Relaxed structures from a DFT study of these cases:
- GeCl4 adsorbed on amorphous Si3N4 with 4.3 NH2 and 4.3 NH per nm²
- the reaction N-H* + GeCl4 → N-GeCl3* + HCl on amorphous Si3N4 with 4.3 NH2 and 4.3 NH per nm²

They can include metastable forms and reference structures, such as a clean host or a free molecule. Learned potentials proposed many of the starting structures, and made any amorphous part.

A slab (Cl4GeH28N46Si31), relaxed in r2SCAN+rVV10 with the first 39 atoms held:
110
Lattice="10.7284 0 0 0.5929 10.8538 0 0 0 27.5" pbc="T T F"
H 2.188 4.547 6
H 5.754 2.33 6.18
H 10.494 4.26 6.169
H 3.997 7.335 6.398
H 6.981 8.052 6.418
H 3.483 2.948 6.589
H 6.258 10.457 6.727
H 5.228 4.858 6.786
Si 1.007 4.578 6.898
H 1.956 8.568 7.009
H 10.335 1.802 7.178
N 3.734 6.919 7.282
Si 5.192 1.868 7.478
N 3.711 2.662 7.536
N 8.811 6.255 7.483
H 2.967 10.382 7.474
N 5.474 0.144 7.553
H 8.732 0.884 7.606
H 11.187 8.916 7.608
N 0.959 6.191 7.706
Si 7.428 7.49 7.714
N 8.138 0.096 7.828
Si 4.791 5.75 7.882
Si 2.231 7.385 7.867
N 10.335 8.554 8.019
N 1.193 3.546 8.276
Si 10.277 6.88 8.401
N 3.258 10.443 8.433
Si 10.619 2.415 8.501
N 6.178 6.616 8.522
Si 6.696 0.455 8.708
N 6.376 2.136 8.84
Si 2.89 3.427 8.774
Si 9.291 9.658 8.783
Si 8.696 4.95 8.914
N 7.897 8.588 8.904
N 9.094 3.269 8.985
N 3.942 4.813 9.137
N 2.371 7.853 9.543
Si 2.254 0.79 9.621
N 0.534 1.135 9.565
Si 3.488 9.259 9.628
Si 7.493 3.033 9.843
N 9.802 5.952 9.787
N 7.273 4.745 9.886
N 3.075 2.253 9.991
N 4.983 8.633 9.994
Si 6.641 8.924 10.039
Si 6.428 6.203 10.22
N 7.103 10.537 10.34
N 9.65 10.51 10.321
Si 3.928 5.089 10.823
N 3.397 10.545 10.825
Si 10.508 0.299 10.913
Si 1.973 7.051 11.075
N 7.015 7.606 11.122
N 5.014 6.28 11.242
N 2.305 5.341 11.278
N 7.775 2.478 11.465
Si 10.026 5.751 11.455
Si 8.413 10.344 11.514
Si 3.645 2.452 11.618
N 4.642 3.784 11.589
Si 4.731 7.943 11.611
N 11.102 7.088 11.678
N 0.933 9.723 11.697
N 10.517 4.135 11.88
N 3.041 7.983 12.104
N 4.724 1.27 12.237
N 10.471 1.381 12.274
Si 9.412 2.788 12.306
Si 4.369 10.711 12.284
Si 1.453 4.283 12.416
Si 10.607 8.564 12.36
N 8.957 8.868 12.363
H 5.1 3.994 12.474
N 8.711 6.037 12.51
Si 6.434 1.778 12.55
N 2.222 2.713 12.572
Si 7.906 7.524 12.577
N 5.234 9.278 12.604
Si 2.2 9.357 12.782
N 7.332 0.37 12.88
Si 1.257 1.436 13.246
H 8.649 5.392 13.29
N 2.909 10.828 13.336
H 5.771 9.127 13.454
N 6.169 2.882 13.827
H 8.05 10.78 13.779
N 8.976 3.172 13.94
N 1.459 5.175 13.893
H 1.271 7.499 13.932
N 0.973 8.486 13.875
N 7.078 7.706 14.071
H 6.928 3.432 14.203
H 2.351 5.535 14.215
H 8.553 2.388 14.43
H 6.493 6.962 14.427
H 5.433 2.692 14.489
H 9.829 3.365 14.461
H 0.979 4.781 14.692
N 0.792 1.949 14.814
H 7.642 8.082 14.825
H 0.095 1.369 15.27
Cl 9.807 10.285 15.374
H 1.572 2.049 15.454
Ge 0.831 8.821 15.783
Cl 2.778 7.599 15.944
Cl 10.273 7.283 16.583
Cl 1.662 10.275 17.162

A slab (Cl4GeH28N46Si31), relaxed in r2SCAN+rVV10 with the first 39 atoms held:
110
Lattice="10.7284 0 0 0.5929 10.8538 0 0 0 27.5" pbc="T T F"
H 2.188 4.547 6
H 5.754 2.33 6.18
H 10.494 4.26 6.169
H 3.997 7.335 6.398
H 6.981 8.052 6.418
H 3.483 2.948 6.589
H 6.258 10.457 6.727
H 5.228 4.858 6.786
Si 1.007 4.578 6.898
H 1.956 8.568 7.009
H 10.335 1.802 7.178
N 3.734 6.919 7.282
Si 5.192 1.868 7.478
N 3.711 2.662 7.536
N 8.811 6.255 7.483
H 2.967 10.382 7.474
N 5.474 0.144 7.553
H 8.732 0.884 7.606
H 11.187 8.916 7.608
N 0.959 6.191 7.706
Si 7.428 7.49 7.714
N 8.138 0.096 7.828
Si 4.791 5.75 7.882
Si 2.231 7.385 7.867
N 10.335 8.554 8.019
N 1.193 3.546 8.276
Si 10.277 6.88 8.401
N 3.258 10.443 8.433
Si 10.619 2.415 8.501
N 6.178 6.616 8.522
Si 6.696 0.455 8.708
N 6.376 2.136 8.84
Si 2.89 3.427 8.774
Si 9.291 9.658 8.783
Si 8.696 4.95 8.914
N 7.897 8.588 8.904
N 9.094 3.269 8.985
N 3.942 4.813 9.137
N 2.371 7.853 9.543
Si 2.259 0.793 9.617
N 0.539 1.136 9.556
Si 3.492 9.263 9.631
Si 7.493 3.031 9.845
N 9.807 5.958 9.788
N 7.278 4.745 9.895
N 3.06 2.27 10.01
N 4.982 8.625 10.003
Si 6.64 8.917 10.045
Si 6.428 6.207 10.217
N 7.102 10.531 10.341
N 9.644 10.524 10.313
Si 3.939 5.093 10.821
N 3.43 10.56 10.804
Si 10.526 0.267 10.896
Si 1.967 7.09 11.095
N 7.04 7.59 11.107
N 5.012 6.291 11.233
N 2.315 5.354 11.298
N 7.784 2.469 11.467
Si 10.027 5.761 11.451
Si 8.423 10.336 11.51
Si 3.669 2.453 11.624
N 4.668 3.784 11.579
Si 4.7 7.945 11.625
N 0.966 9.68 11.606
N 10.529 4.125 11.849
N 0.389 7.055 11.765
N 3.028 8.004 12.137
N 4.739 1.265 12.236
N 10.495 1.37 12.256
Si 9.415 2.76 12.297
Si 1.456 4.239 12.32
Si 4.377 10.705 12.265
Si 10.636 8.586 12.43
N 8.963 8.861 12.365
H 5.029 4.054 12.489
N 8.739 6.036 12.534
Si 6.444 1.775 12.56
N 2.245 2.74 12.621
Si 7.912 7.517 12.566
N 5.257 9.278 12.593
Si 2.143 9.38 12.847
N 7.378 0.384 12.89
Si 1.269 1.41 13.244
H 8.565 5.308 13.223
N 2.94 10.85 13.305
H 5.774 9.127 13.454
H 1.427 6.165 13.669
H 7.896 10.696 13.738
N 6.195 2.794 13.9
N 8.987 3.23 13.904
N 0.859 8.822 13.871
N 1.33 5.181 13.954
N 7.043 7.676 14.048
H 6.751 3.605 14.115
H 0.368 5.096 14.294
H 6.321 7.003 14.282
H 8.344 2.617 14.391
H 5.297 2.818 14.36
Cl 4.243 5.554 14.365
H 9.815 3.292 14.494
H 0.933 8.28 14.72
N 0.73 1.855 14.8
H 7.622 7.824 14.865
H 10.677 1.327 15.164
H 1.433 1.951 15.521
Ge 2.377 5.094 15.63
Cl 3.349 3.31 16.408
Cl 2.541 7.032 16.591
Cl 0.43 4.639 16.698

A slab (Cl4GeH28N46Si31), relaxed in r2SCAN+rVV10 with the first 39 atoms held:
110
Lattice="10.7284 0 0 0.5929 10.8538 0 0 0 27.5" pbc="T T F"
H 2.188 4.547 6
H 5.754 2.33 6.18
H 10.494 4.26 6.169
H 3.997 7.335 6.398
H 6.981 8.052 6.418
H 3.483 2.948 6.589
H 6.258 10.457 6.727
H 5.228 4.858 6.786
Si 1.007 4.578 6.898
H 1.956 8.568 7.009
H 10.335 1.802 7.178
N 3.734 6.919 7.282
Si 5.192 1.868 7.478
N 3.711 2.662 7.536
N 8.811 6.255 7.483
H 2.967 10.382 7.474
N 5.474 0.144 7.553
H 8.732 0.884 7.606
H 11.187 8.916 7.608
N 0.959 6.191 7.706
Si 7.428 7.49 7.714
N 8.138 0.096 7.828
Si 4.791 5.75 7.882
Si 2.231 7.385 7.867
N 10.335 8.554 8.019
N 1.193 3.546 8.276
Si 10.277 6.88 8.401
N 3.258 10.443 8.433
Si 10.619 2.415 8.501
N 6.178 6.616 8.522
Si 6.696 0.455 8.708
N 6.376 2.136 8.84
Si 2.89 3.427 8.774
Si 9.291 9.658 8.783
Si 8.696 4.95 8.914
N 7.897 8.588 8.904
N 9.094 3.269 8.985
N 3.942 4.813 9.137
N 2.371 7.853 9.543
Si 2.261 0.795 9.616
N 0.54 1.138 9.562
Si 3.484 9.261 9.629
Si 7.496 3.029 9.839
N 9.804 5.959 9.788
N 7.274 4.74 9.891
N 3.077 2.262 9.997
N 4.978 8.624 9.994
Si 6.637 8.917 10.038
Si 6.424 6.199 10.215
N 7.101 10.53 10.343
N 9.644 10.523 10.314
Si 3.916 5.099 10.822
N 3.425 10.559 10.809
Si 10.524 0.269 10.897
Si 1.961 7.069 11.099
N 7.036 7.589 11.098
N 5.012 6.283 11.249
N 2.29 5.347 11.264
N 7.787 2.461 11.46
Si 10.04 5.742 11.451
Si 8.423 10.34 11.508
Si 3.654 2.448 11.621
N 4.633 3.794 11.597
Si 4.699 7.944 11.611
N 0.965 9.682 11.607
N 10.532 4.114 11.838
N 11.108 7.056 11.759
N 3.032 7.995 12.137
N 4.741 1.268 12.237
N 10.481 1.355 12.27
Si 9.434 2.774 12.279
Si 4.379 10.705 12.262
Si 1.472 4.265 12.399
Si 10.634 8.579 12.418
N 8.958 8.865 12.367
Si 6.447 1.773 12.544
H 5.077 4.035 12.475
N 8.726 6.023 12.511
Si 7.921 7.509 12.54
N 2.226 2.696 12.583
N 5.262 9.276 12.579
Si 2.142 9.367 12.837
N 7.385 0.389 12.897
Si 1.269 1.4 13.226
H 8.587 5.325 13.234
N 2.943 10.829 13.32
H 5.794 9.126 13.43
H 7.853 10.67 13.72
N 6.191 2.833 13.861
N 8.998 3.199 13.91
N 0.852 8.82 13.873
N 1.627 4.991 13.955
N 7.048 7.651 14.037
H 1.284 5.936 14.059
H 6.886 3.477 14.201
H 6.398 6.909 14.267
H 8.547 2.443 14.416
H 5.323 2.823 14.371
H 9.844 3.422 14.427
H 0.951 8.167 14.635
H 1.373 4.419 14.749
N 0.786 1.841 14.83
H 7.644 7.813 14.84
H 10.749 1.277 15.182
H 1.549 1.756 15.493
Cl 3.797 7.828 15.493
Cl 5.001 0.007 15.733
Ge 4.347 9.459 16.72
Cl 2.598 10.434 17.408
Cl 5.416 8.703 18.39

A slab (Cl4GeH28N46Si31), relaxed in r2SCAN+rVV10 with the first 39 atoms held:
110
Lattice="10.7284 0 0 0.5929 10.8538 0 0 0 27.5" pbc="T T F"
H 2.188 4.547 6
H 5.754 2.33 6.18
H 10.494 4.26 6.169
H 3.997 7.335 6.398
H 6.981 8.052 6.418
H 3.483 2.948 6.589
H 6.258 10.457 6.727
H 5.228 4.858 6.786
Si 1.007 4.578 6.898
H 1.956 8.568 7.009
H 10.335 1.802 7.178
N 3.734 6.919 7.282
Si 5.192 1.868 7.478
N 3.711 2.662 7.536
N 8.811 6.255 7.483
H 2.967 10.382 7.474
N 5.474 0.144 7.553
H 8.732 0.884 7.606
H 11.187 8.916 7.608
N 0.959 6.191 7.706
Si 7.428 7.49 7.714
N 8.138 0.096 7.828
Si 4.791 5.75 7.882
Si 2.231 7.385 7.867
N 10.335 8.554 8.019
N 1.193 3.546 8.276
Si 10.277 6.88 8.401
N 3.258 10.443 8.433
Si 10.619 2.415 8.501
N 6.178 6.616 8.522
Si 6.696 0.455 8.708
N 6.376 2.136 8.84
Si 2.89 3.427 8.774
Si 9.291 9.658 8.783
Si 8.696 4.95 8.914
N 7.897 8.588 8.904
N 9.094 3.269 8.985
N 3.942 4.813 9.137
N 2.371 7.853 9.543
Si 2.262 0.796 9.615
N 0.54 1.137 9.56
Si 3.485 9.26 9.628
Si 7.496 3.03 9.836
N 9.8 5.963 9.786
N 7.274 4.74 9.892
N 3.075 2.263 10
N 4.979 8.625 9.999
Si 6.638 8.916 10.04
Si 6.424 6.199 10.216
N 7.102 10.531 10.343
N 9.646 10.523 10.313
Si 3.917 5.097 10.824
N 3.426 10.559 10.806
Si 10.527 0.266 10.896
Si 1.963 7.067 11.102
N 7.037 7.588 11.098
N 5.012 6.283 11.247
N 2.291 5.344 11.267
Si 10.036 5.742 11.447
N 7.787 2.459 11.457
Si 8.426 10.34 11.507
Si 3.652 2.45 11.625
N 4.632 3.794 11.601
Si 4.701 7.943 11.615
N 0.968 9.68 11.607
N 10.524 4.109 11.816
N 11.109 7.053 11.76
N 3.034 7.992 12.142
N 4.741 1.269 12.239
N 10.483 1.354 12.268
Si 9.436 2.772 12.27
Si 4.381 10.705 12.257
Si 1.458 4.262 12.392
Si 10.637 8.577 12.418
N 8.961 8.866 12.366
Si 6.45 1.773 12.536
H 5.079 4.022 12.483
N 8.727 6.023 12.513
Si 7.923 7.512 12.541
N 2.224 2.7 12.589
N 5.267 9.278 12.581
Si 2.145 9.364 12.839
N 7.386 0.389 12.897
Si 1.27 1.397 13.228
H 8.581 5.325 13.234
N 2.948 10.83 13.315
H 5.77 9.117 13.448
H 7.843 10.665 13.714
N 6.19 2.864 13.832
N 9.013 3.193 13.907
N 0.854 8.818 13.873
N 1.549 4.98 13.953
N 7.058 7.661 14.04
H 1.134 5.893 14.077
H 6.94 3.418 14.218
H 6.442 6.896 14.29
H 8.606 2.417 14.42
H 9.858 3.452 14.409
H 5.424 2.693 14.463
H 0.956 8.161 14.633
H 1.355 4.379 14.742
N 0.787 1.812 14.839
H 7.656 7.86 14.832
H 10.731 1.263 15.173
Cl 4.701 5.333 15.377
H 1.542 1.697 15.505
Cl 3.799 8.675 15.754
Ge 3.823 6.768 16.663
Cl 1.839 6.204 17.161
Cl 4.964 6.857 18.451

A slab (Cl4GeH28N46Si31), relaxed in r2SCAN+rVV10 with the first 39 atoms held:
110
Lattice="10.7284 0 0 0.5929 10.8538 0 0 0 27.5" pbc="T T F"
H 2.188 4.547 6
H 5.754 2.33 6.18
H 10.494 4.26 6.169
H 3.997 7.335 6.398
H 6.981 8.052 6.418
H 3.483 2.948 6.589
H 6.258 10.457 6.727
H 5.228 4.858 6.786
Si 1.007 4.578 6.898
H 1.956 8.568 7.009
H 10.335 1.802 7.178
N 3.734 6.919 7.282
Si 5.192 1.868 7.478
N 3.711 2.662 7.536
N 8.811 6.255 7.483
H 2.967 10.382 7.474
N 5.474 0.144 7.553
H 8.732 0.884 7.606
H 11.187 8.916 7.608
N 0.959 6.191 7.706
Si 7.428 7.49 7.714
N 8.138 0.096 7.828
Si 4.791 5.75 7.882
Si 2.231 7.385 7.867
N 10.335 8.554 8.019
N 1.193 3.546 8.276
Si 10.277 6.88 8.401
N 3.258 10.443 8.433
Si 10.619 2.415 8.501
N 6.178 6.616 8.522
Si 6.696 0.455 8.708
N 6.376 2.136 8.84
Si 2.89 3.427 8.774
Si 9.291 9.658 8.783
Si 8.696 4.95 8.914
N 7.897 8.588 8.904
N 9.094 3.269 8.985
N 3.942 4.813 9.137
N 2.371 7.853 9.543
Si 2.267 0.796 9.615
N 0.547 1.141 9.557
Si 3.487 9.26 9.63
Si 7.494 3.029 9.838
N 9.797 5.966 9.787
N 7.275 4.742 9.894
N 3.079 2.264 9.999
N 4.983 8.625 9.995
Si 6.64 8.921 10.041
Si 6.427 6.202 10.219
N 7.106 10.534 10.341
N 9.652 10.538 10.302
Si 3.923 5.09 10.824
N 3.435 10.56 10.806
Si 10.532 0.273 10.889
Si 1.972 7.066 11.105
N 7.024 7.599 11.118
N 5.012 6.282 11.244
N 2.306 5.343 11.302
Si 10.033 5.744 11.446
N 7.783 2.456 11.456
Si 8.436 10.35 11.497
Si 3.656 2.445 11.623
N 4.647 3.784 11.59
Si 4.714 7.947 11.613
N 0.976 9.686 11.597
N 10.52 4.109 11.808
N 0.388 7.047 11.761
N 3.042 8.002 12.13
N 4.742 1.265 12.242
N 10.481 1.358 12.262
Si 9.427 2.772 12.268
N 8.986 8.873 12.327
Si 4.381 10.704 12.267
Si 1.449 4.251 12.395
Si 10.653 8.579 12.405
Si 6.449 1.768 12.544
H 5.097 4.015 12.468
N 8.719 6.028 12.51
Si 7.945 7.533 12.546
N 2.227 2.698 12.589
N 5.256 9.274 12.6
Si 2.152 9.37 12.831
N 7.388 0.384 12.892
Si 1.267 1.396 13.225
H 8.598 5.339 13.246
N 2.944 10.835 13.314
H 5.828 9.134 13.427
H 7.857 10.666 13.715
N 6.195 2.825 13.859
N 8.993 3.212 13.894
N 0.866 8.811 13.865
N 1.472 4.911 14.002
H 0.992 5.796 14.115
N 7.185 7.788 14.083
H 6.863 3.508 14.175
H 8.508 2.479 14.4
H 5.332 2.799 14.376
H 9.837 3.411 14.422
Cl 4.492 5.914 14.399
H 6.628 7.059 14.506
H 0.988 8.123 14.594
H 1.136 4.25 14.695
N 0.748 1.813 14.823
H 7.831 8.153 14.771
H 10.689 1.257 15.136
H 1.484 1.718 15.512
Ge 3.756 5.41 16.307
Cl 3.48 3.312 16.482
Cl 2.006 6.468 16.865
Cl 5.265 5.946 17.714

A slab (Cl4GeH28N46Si31), relaxed in r2SCAN+rVV10 with the first 39 atoms held:
110
Lattice="10.7284 0 0 0.5929 10.8538 0 0 0 27.5" pbc="T T F"
H 2.188 4.547 6
H 5.754 2.33 6.18
H 10.494 4.26 6.169
H 3.997 7.335 6.398
H 6.981 8.052 6.418
H 3.483 2.948 6.589
H 6.258 10.457 6.727
H 5.228 4.858 6.786
Si 1.007 4.578 6.898
H 1.956 8.568 7.009
H 10.335 1.802 7.178
N 3.734 6.919 7.282
Si 5.192 1.868 7.478
N 3.711 2.662 7.536
N 8.811 6.255 7.483
H 2.967 10.382 7.474
N 5.474 0.144 7.553
H 8.732 0.884 7.606
H 11.187 8.916 7.608
N 0.959 6.191 7.706
Si 7.428 7.49 7.714
N 8.138 0.096 7.828
Si 4.791 5.75 7.882
Si 2.231 7.385 7.867
N 10.335 8.554 8.019
N 1.193 3.546 8.276
Si 10.277 6.88 8.401
N 3.258 10.443 8.433
Si 10.619 2.415 8.501
N 6.178 6.616 8.522
Si 6.696 0.455 8.708
N 6.376 2.136 8.84
Si 2.89 3.427 8.774
Si 9.291 9.658 8.783
Si 8.696 4.95 8.914
N 7.897 8.588 8.904
N 9.094 3.269 8.985
N 3.942 4.813 9.137
N 2.371 7.853 9.543
Si 2.262 0.795 9.616
N 0.54 1.139 9.562
Si 3.485 9.261 9.629
Si 7.496 3.029 9.839
N 9.803 5.959 9.788
N 7.274 4.74 9.892
N 3.078 2.262 9.997
N 4.978 8.623 9.993
Si 6.637 8.917 10.038
Si 6.424 6.199 10.216
N 7.101 10.531 10.343
N 9.644 10.525 10.313
Si 3.916 5.099 10.821
N 3.427 10.56 10.808
Si 10.525 0.269 10.897
Si 1.962 7.069 11.099
N 7.034 7.59 11.099
N 5.012 6.282 11.248
N 2.29 5.347 11.265
N 7.786 2.461 11.461
Si 10.039 5.742 11.451
Si 8.424 10.341 11.507
Si 3.653 2.448 11.622
N 4.633 3.794 11.598
Si 4.7 7.944 11.611
N 0.966 9.682 11.604
N 10.531 4.114 11.838
N 11.109 7.056 11.759
N 3.032 7.994 12.137
N 4.74 1.268 12.237
N 10.481 1.355 12.271
Si 9.434 2.774 12.28
Si 4.378 10.705 12.262
Si 1.471 4.264 12.399
Si 10.635 8.579 12.416
N 8.959 8.865 12.364
Si 6.447 1.772 12.545
H 5.074 4.04 12.475
N 8.727 6.025 12.514
Si 7.921 7.512 12.54
N 2.226 2.695 12.584
N 5.262 9.276 12.58
Si 2.142 9.366 12.837
N 7.384 0.388 12.897
Si 1.269 1.399 13.229
H 8.587 5.325 13.235
N 2.943 10.829 13.318
H 5.803 9.13 13.425
H 7.857 10.671 13.721
N 6.193 2.822 13.87
N 8.999 3.203 13.91
N 0.85 8.822 13.87
N 1.624 4.988 13.956
N 7.052 7.663 14.04
H 1.278 5.931 14.066
H 6.878 3.486 14.194
H 6.394 6.928 14.271
H 8.544 2.454 14.421
H 5.31 2.845 14.351
H 9.844 3.429 14.427
H 0.948 8.169 14.634
H 1.379 4.412 14.75
N 0.791 1.835 14.835
H 7.656 7.812 14.839
H 10.753 1.272 15.186
H 1.555 1.742 15.494
Cl 3.796 7.878 15.507
Cl 5 0.066 15.695
Ge 4.363 9.523 16.71
Cl 2.624 10.505 17.415
Cl 5.461 8.781 18.37

A slab (H28N46Si31), relaxed in r2SCAN+rVV10 with the first 39 atoms held:
105
Lattice="10.7284 0 0 0.5929 10.8538 0 0 0 27.5" pbc="T T F"
H 2.188 4.547 6
H 5.754 2.33 6.18
H 10.494 4.26 6.169
H 3.997 7.335 6.398
H 6.981 8.052 6.418
H 3.483 2.948 6.589
H 6.258 10.457 6.727
H 5.228 4.858 6.786
Si 1.007 4.578 6.898
H 1.956 8.568 7.009
H 10.335 1.802 7.178
N 3.734 6.919 7.282
Si 5.192 1.868 7.478
N 3.711 2.662 7.536
N 8.811 6.255 7.483
H 2.967 10.382 7.474
N 5.474 0.144 7.553
H 8.732 0.884 7.606
H 11.187 8.916 7.608
N 0.959 6.191 7.706
Si 7.428 7.49 7.714
N 8.138 0.096 7.828
Si 4.791 5.75 7.882
Si 2.231 7.385 7.867
N 10.335 8.554 8.019
N 1.193 3.546 8.276
Si 10.277 6.88 8.401
N 3.258 10.443 8.433
Si 10.619 2.415 8.501
N 6.178 6.616 8.522
Si 6.696 0.455 8.708
N 6.376 2.136 8.84
Si 2.89 3.427 8.774
Si 9.291 9.658 8.783
Si 8.696 4.95 8.914
N 7.897 8.588 8.904
N 9.094 3.269 8.985
N 3.942 4.813 9.137
N 2.371 7.853 9.543
Si 2.26 0.795 9.617
N 0.538 1.134 9.559
Si 3.486 9.26 9.627
Si 7.498 3.028 9.837
N 9.798 5.966 9.785
N 7.274 4.739 9.891
N 3.066 2.266 10.008
N 4.98 8.624 9.998
Si 6.639 8.916 10.039
Si 6.424 6.198 10.215
N 7.101 10.53 10.345
N 9.644 10.518 10.317
Si 3.917 5.095 10.824
N 3.43 10.558 10.805
Si 10.525 0.266 10.897
Si 1.964 7.064 11.1
N 7.038 7.587 11.096
N 5.013 6.282 11.247
N 2.292 5.341 11.269
Si 10.037 5.743 11.443
N 7.791 2.457 11.456
Si 8.424 10.337 11.511
Si 3.646 2.451 11.635
N 4.627 3.793 11.604
Si 4.702 7.942 11.612
N 0.966 9.68 11.611
N 10.527 4.11 11.797
N 11.111 7.051 11.762
N 3.035 7.987 12.145
N 4.741 1.272 12.245
N 10.483 1.356 12.266
Si 9.441 2.776 12.273
Si 4.383 10.704 12.258
Si 1.443 4.258 12.394
Si 10.637 8.574 12.423
N 8.958 8.861 12.376
Si 6.454 1.777 12.537
H 5.101 4.013 12.475
N 8.726 6.019 12.506
Si 7.92 7.504 12.539
N 2.222 2.704 12.616
N 5.269 9.276 12.581
Si 2.148 9.365 12.837
N 7.386 0.39 12.9
Si 1.265 1.387 13.242
H 8.595 5.326 13.235
N 2.953 10.826 13.311
H 5.757 9.114 13.455
H 7.84 10.665 13.717
N 6.212 2.895 13.814
N 9.046 3.232 13.906
N 0.861 8.813 13.875
N 1.386 4.953 13.976
H 1.37 5.962 14.023
N 7.031 7.623 14.032
H 6.993 3.424 14.175
H 6.393 6.86 14.23
H 9.888 3.583 14.36
H 8.708 2.462 14.472
H 5.474 2.728 14.478
H 0.954 8.151 14.632
H 2.027 4.574 14.656
H 7.625 7.753 14.842
N 0.753 1.733 14.85
H 10.698 1.163 15.146
H 1.49 1.619 15.534

A slab (Cl3GeH27N46Si31), relaxed in r2SCAN+rVV10 with the first 39 atoms held:
108
Lattice="10.7284 0 0 0.5929 10.8538 0 0 0 27.5" pbc="T T F"
H 2.188 4.547 6
H 5.754 2.33 6.18
H 10.494 4.26 6.169
H 3.997 7.335 6.398
H 6.981 8.052 6.418
H 3.483 2.948 6.589
H 6.258 10.457 6.727
H 5.228 4.858 6.786
Si 1.007 4.578 6.898
H 1.956 8.568 7.009
H 10.335 1.802 7.178
N 3.734 6.919 7.282
Si 5.192 1.868 7.478
N 3.711 2.662 7.536
N 8.811 6.255 7.483
H 2.967 10.382 7.474
N 5.474 0.144 7.553
H 8.732 0.884 7.606
H 11.187 8.916 7.608
N 0.959 6.191 7.706
Si 7.428 7.49 7.714
N 8.138 0.096 7.828
Si 4.791 5.75 7.882
Si 2.231 7.385 7.867
N 10.335 8.554 8.019
N 1.193 3.546 8.276
Si 10.277 6.88 8.401
N 3.258 10.443 8.433
Si 10.619 2.415 8.501
N 6.178 6.616 8.522
Si 6.696 0.455 8.708
N 6.376 2.136 8.84
Si 2.89 3.427 8.774
Si 9.291 9.658 8.783
Si 8.696 4.95 8.914
N 7.897 8.588 8.904
N 9.094 3.269 8.985
N 3.942 4.813 9.137
N 2.371 7.853 9.543
Si 2.265 0.796 9.617
N 0.545 1.137 9.551
Si 3.49 9.261 9.63
Si 7.495 3.03 9.839
N 9.8 5.965 9.784
N 7.276 4.742 9.893
N 3.063 2.272 10.014
N 4.984 8.627 10.003
Si 6.643 8.917 10.045
Si 6.427 6.203 10.217
N 7.104 10.533 10.343
N 9.648 10.532 10.306
Si 3.924 5.094 10.823
N 3.437 10.562 10.804
Si 10.529 0.272 10.888
Si 1.967 7.071 11.105
N 7.041 7.589 11.108
N 5.012 6.286 11.237
N 2.302 5.341 11.294
Si 10.028 5.756 11.441
N 7.785 2.463 11.459
Si 8.43 10.349 11.503
Si 3.654 2.451 11.638
N 4.636 3.793 11.606
Si 4.705 7.943 11.62
N 0.973 9.688 11.602
N 10.519 4.121 11.811
N 11.11 7.055 11.76
N 3.035 7.999 12.135
N 4.743 1.27 12.244
N 10.488 1.369 12.246
Si 9.424 2.772 12.275
Si 4.385 10.704 12.262
Si 1.434 4.239 12.365
Si 10.645 8.587 12.416
N 8.973 8.875 12.35
H 5.092 4.033 12.48
N 8.727 6.028 12.517
Si 6.45 1.778 12.551
N 2.231 2.716 12.631
Si 7.936 7.525 12.551
N 5.269 9.274 12.591
Si 2.15 9.373 12.836
N 7.39 0.393 12.895
Si 1.257 1.386 13.246
H 8.594 5.323 13.236
N 2.952 10.836 13.307
H 5.745 9.108 13.471
H 7.86 10.677 13.719
N 6.2 2.848 13.855
N 9.017 3.235 13.897
N 0.862 8.822 13.868
N 1.308 4.934 13.98
H 0.729 5.771 14.013
N 7.142 7.72 14.078
H 6.883 3.515 14.173
H 8.533 2.517 14.425
H 5.365 2.802 14.415
H 9.875 3.433 14.408
H 6.658 6.929 14.48
H 0.96 8.189 14.648
Cl 4.398 5.983 14.653
N 0.659 1.69 14.826
H 7.744 8.12 14.786
H 10.584 1.114 15.045
Ge 2.547 5.069 15.251
H 1.337 1.597 15.569
Cl 3.219 3.254 16.159
Cl 1.727 6.32 16.782
